Relaxed point defects in GeSeSO6 (P213)

Each is one defect in a periodic cell, named by the atoms that it adds and removes. Nearby atoms may have rearranged, and its site needn't be the most stable one. Unless it was free, the lattice is the bulk crystal's, which may come from another functional.

As in place of one Se atom (AsGe8O48S8Se7, charge +1), loosely relaxed in r2SCAN+rVV10:
72
Lattice="7.6412 7.6412 0 7.6412 0 -7.6412 0 7.6412 -7.6412" pbc="T T T"
Ge 7.696 7.693 -15.229
Se 12.769 13.972 -14.03
O 11.424 11.35 -13.505
O 7.928 7.479 -13.362
S 8.852 6.452 -12.671
As 10.576 10.552 -12.358
O 7.833 5.735 -11.751
O 9.558 7.398 -11.647
O 9.413 11.398 -11.587
O 11.363 9.418 -11.488
Ge 15.23 11.493 -11.53
Ge 11.395 15.227 -11.434
O 7.38 9.664 -11.314
O 13.357 11.811 -11.342
O 5.616 7.771 -11.234
O 11.583 13.357 -11.119
Se 6.326 8.916 -10.169
Se 13.965 8.909 -10.151
S 12.673 12.675 -10.25
O 7.774 4.032 -9.666
O 7.71 11.726 -9.662
O 11.804 11.583 -9.573
O 11.137 7.717 -9.548
O 3.505 7.813 -9.548
O 7.494 7.871 -9.473
Se 8.916 5.106 -8.958
Se 8.906 12.763 -8.961
S 10.25 8.801 -8.856
S 2.611 8.856 -8.83
O 11.315 9.512 -7.983
O 9.635 11.577 -7.96
O 9.659 3.972 -7.885
O 3.661 9.554 -7.901
O 7.863 5.805 -7.799
O 9.543 7.927 -7.793
O 1.923 7.953 -7.773
O 7.885 13.47 -7.786
Ge 11.493 11.391 -7.7
O 11.731 5.622 -7.578
Ge 7.668 7.665 -7.616
O 5.731 11.157 -7.557
O 5.734 3.509 -7.478
O 4.041 5.618 -7.51
O 5.809 7.486 -7.426
O 13.475 7.506 -7.412
O 7.478 9.544 -7.356
O 7.504 1.919 -7.317
S 6.423 10.258 -6.482
S 6.443 2.613 -6.429
Se 5.116 6.325 -6.37
O 3.637 3.537 -5.86
O 7.303 11.317 -5.769
O 7.36 3.669 -5.725
O 11.587 7.328 -5.651
O 7.912 7.47 -5.736
O 3.989 7.398 -5.618
Se 10.12 10.115 -5.168
S 8.803 6.419 -5.035
O 1.784 3.623 -4.102
O 7.738 5.728 -4.125
O 3.542 1.782 -4.011
O 9.516 7.303 -3.983
Ge 7.472 3.874 -3.861
Ge 3.781 7.478 -3.763
O 5.637 4.072 -3.734
O 7.307 9.637 -3.712
O 3.897 5.642 -3.569
O 5.624 7.694 -3.526
S 4.954 4.96 -2.676
O 4.06 3.901 -2.001
O 7.524 7.912 -1.807
Ge 3.873 3.78 -0.164

As in place of one Se atom (AsGe8O48S8Se7, atomic moments summing to 0.8 μB), loosely relaxed in r2SCAN+rVV10:
72
Lattice="7.6412 7.6412 0 7.6412 0 -7.6412 0 7.6412 -7.6412" pbc="T T T"
Ge 7.707 7.707 -15.22
Se 12.78 13.978 -13.991
O 11.379 11.192 -13.525
O 7.962 7.479 -13.351
S 8.855 6.417 -12.662
As 10.241 10.223 -12.688
O 7.793 5.713 -11.776
O 9.395 11.362 -11.73
O 9.552 7.3 -11.601
O 11.214 9.402 -11.541
Ge 15.229 11.484 -11.523
Ge 11.427 7.568 -11.403
Ge 11.402 15.226 -11.434
O 7.385 9.657 -11.324
O 13.35 11.765 -11.328
O 5.616 7.782 -11.219
O 11.591 13.349 -11.168
S 12.648 12.654 -10.273
Se 6.331 8.941 -10.172
Se 13.973 8.942 -10.147
O 7.798 4.023 -9.663
O 3.462 7.758 -9.563
O 11.756 11.599 -9.575
O 7.764 11.73 -9.647
O 11.149 7.741 -9.523
O 7.486 7.88 -9.475
Se 8.937 5.098 -8.953
Se 8.941 12.77 -8.956
S 2.619 8.854 -8.859
S 10.244 8.799 -8.845
O 3.716 9.548 -8.018
O 9.655 3.973 -7.869
O 11.28 9.521 -7.947
O 9.64 11.597 -7.913
O 7.856 5.805 -7.824
O 9.538 7.907 -7.791
O 1.934 8.002 -7.756
O 7.912 13.493 -7.788
Ge 3.88 11.423 -7.715
Ge 11.489 11.398 -7.696
Ge 7.663 7.662 -7.623
O 5.716 3.468 -7.524
O 4.042 5.615 -7.483
O 11.737 5.637 -7.517
O 5.76 11.164 -7.539
O 5.809 7.468 -7.434
O 13.491 7.508 -7.388
O 7.485 9.541 -7.368
O 7.516 1.933 -7.267
S 6.435 10.254 -6.48
S 6.415 2.623 -6.424
Se 5.115 6.333 -6.348
O 3.657 3.552 -5.845
O 7.335 11.292 -5.76
O 7.254 3.723 -5.732
O 7.891 7.466 -5.746
O 3.992 7.415 -5.627
O 11.611 7.376 -5.643
Se 10.147 10.133 -5.142
S 8.802 6.432 -5.038
O 1.797 3.639 -4.084
O 7.763 5.757 -4.108
O 3.565 1.794 -3.984
O 9.526 7.35 -4.021
Ge 7.563 3.879 -3.861
O 5.698 4.09 -3.652
O 7.346 9.639 -3.702
O 3.977 5.704 -3.56
O 5.639 7.747 -3.52
S 5.004 5.016 -2.629
O 4.075 3.992 -1.939
O 7.526 7.938 -1.789

As in place of one Se atom (AsGe16O96S16Se15, charge -1), loosely relaxed in r2SCAN+rVV10:
144
Lattice="7.6412 -7.6412 -7.6412 7.6412 7.6412 -7.6412 7.6412 -7.6412 7.6412" pbc="T T T"
O 15.421 -1.909 -11.774
Ge 15.233 -3.77 -11.507
Ge 11.422 -0.048 -11.412
O 13.361 -3.522 -11.299
O 13.268 0.146 -11.2
O 11.612 -1.919 -11.147
S 12.661 -2.623 -10.242
O 15.441 -3.568 -9.655
O 11.768 -3.664 -9.538
O 11.154 0.156 -9.542
Se 8.957 -2.512 -8.949
Se 16.591 -2.511 -8.947
S 10.26 1.209 -8.843
O 11.325 -5.742 -7.982
O 18.954 -5.738 -7.952
O 9.649 -3.667 -7.905
O 17.3 -3.667 -7.894
O 11.314 1.907 -7.948
O 9.659 3.974 -7.899
O 9.565 -7.346 -7.805
O 17.207 -7.335 -7.791
O 7.898 -1.801 -7.794
O 15.538 -1.805 -7.791
O 9.567 0.315 -7.786
O 7.895 5.838 -7.796
Ge 7.699 -7.584 -7.585
Ge 15.331 -7.595 -7.592
Ge 11.505 -3.862 -7.631
Ge 7.692 0.048 -7.595
O 13.408 -4.131 -7.527
O 11.737 -1.987 -7.534
O 13.481 -7.793 -7.386
O 21.121 -7.796 -7.388
O 13.482 -0.135 -7.373
O 7.478 -5.718 -7.348
O 15.15 -5.727 -7.331
O 7.491 1.924 -7.336
S 14.077 -5.015 -6.455
S 6.436 -5.018 -6.435
Se 12.771 -8.948 -6.327
Se 12.758 -1.312 -6.345
O 18.953 -4.075 -5.834
O 11.364 -4.041 -5.844
O 11.313 3.568 -5.833
O 7.941 -7.801 -5.719
O 15.597 -7.787 -5.717
O 7.306 -3.958 -5.743
O 14.976 -3.967 -5.741
O 7.951 -0.134 -5.727
O 7.331 3.67 -5.738
O 11.617 -7.905 -5.633
O 19.258 -7.897 -5.624
O 11.608 -0.252 -5.629
As 10.141 -5.143 -5.142
Se 17.798 -5.127 -5.127
Se 10.156 2.515 -5.127
S 8.85 -8.849 -5.02
S 16.492 -8.844 -5.024
S 8.828 -1.205 -5.016
S 16.485 -1.206 -5.025
O 15.441 -9.542 -4.128
O 17.09 -3.971 -4.075
O 7.758 -1.875 -4.13
O 15.435 -1.904 -4.125
O 9.448 3.67 -4.075
O 9.542 -7.983 -3.956
O 17.19 -7.947 -3.97
O 18.85 -5.833 -3.969
O 9.441 -3.921 -4.04
O 9.543 -0.304 -3.969
O 11.208 1.808 -3.97
Ge 15.236 -11.413 -3.861
O 11.243 -5.844 -3.92
Ge 7.654 -3.778 -3.862
Ge 15.231 -3.78 -3.87
Ge 11.422 -7.631 -3.777
Ge 3.778 -0.05 -3.771
Ge 11.413 -0.051 -3.78
O 13.364 -11.147 -3.671
O 7.378 -5.634 -3.667
O 15.03 -5.629 -3.676
O 5.746 -3.514 -3.665
O 13.368 -3.512 -3.66
O 7.388 2.017 -3.667
O 5.63 0.157 -3.568
O 13.267 0.154 -3.566
O 11.619 -9.538 -3.514
O 13.296 -7.535 -3.544
O 3.985 -1.923 -3.524
O 11.622 -1.914 -3.512
S 12.661 -10.243 -2.622
S 5.041 -2.622 -2.624
S 12.67 -2.612 -2.612
Se 6.335 -6.326 -2.512
Se 13.971 -6.344 -2.524
Se 6.337 1.307 -2.51
Se 13.975 1.305 -2.509
O 15.43 -11.201 -2.015
O 15.438 -3.567 -2.016
O 7.749 -3.546 -1.987
O 11.761 -11.299 -1.922
O 11.153 -7.526 -1.874
O 4.137 -3.671 -1.92
O 11.77 -3.659 -1.914
O 3.513 0.139 -1.91
O 11.158 0.151 -1.904
O 7.491 -7.384 -1.802
O 15.15 -7.37 -1.801
O 7.495 0.255 -1.806
Se 8.939 -2.525 -1.312
Se 16.588 -2.51 -1.308
S 10.269 -6.455 -1.205
S 2.623 1.206 -1.208
S 10.26 1.202 -1.205
O 11.316 -5.74 -0.305
O 9.654 -3.676 -0.251
O 9.556 -7.331 -0.133
Ge 11.504 -3.869 -0.051
O 7.912 -1.801 -0.135
Ge 11.512 -11.506 -0.049
Ge 7.688 -7.592 0.047
Ge 3.871 -3.86 -0.048
O 13.374 -11.767 0.141
O 4.082 -2.015 0.146
O 11.713 -9.654 0.158
O 5.741 -4.127 0.156
O 13.38 -4.124 0.151
O 11.716 -2.015 0.156
O 13.477 -7.79 0.253
O 7.496 -5.717 0.314
S 6.44 -5.023 1.209
S 14.078 -5.023 1.201
Se 12.773 -8.946 1.306
Se 12.774 -1.308 1.306
O 11.314 -4.075 1.808
O 7.947 -7.793 1.923
O 7.336 -3.969 1.907
O 11.617 -7.893 2.016
Se 10.156 -5.127 2.515
O 9.45 -3.971 3.568
O 9.545 -7.953 3.669
O 11.208 -5.835 3.67
O 7.384 -5.625 3.974
O 7.487 -7.389 5.837
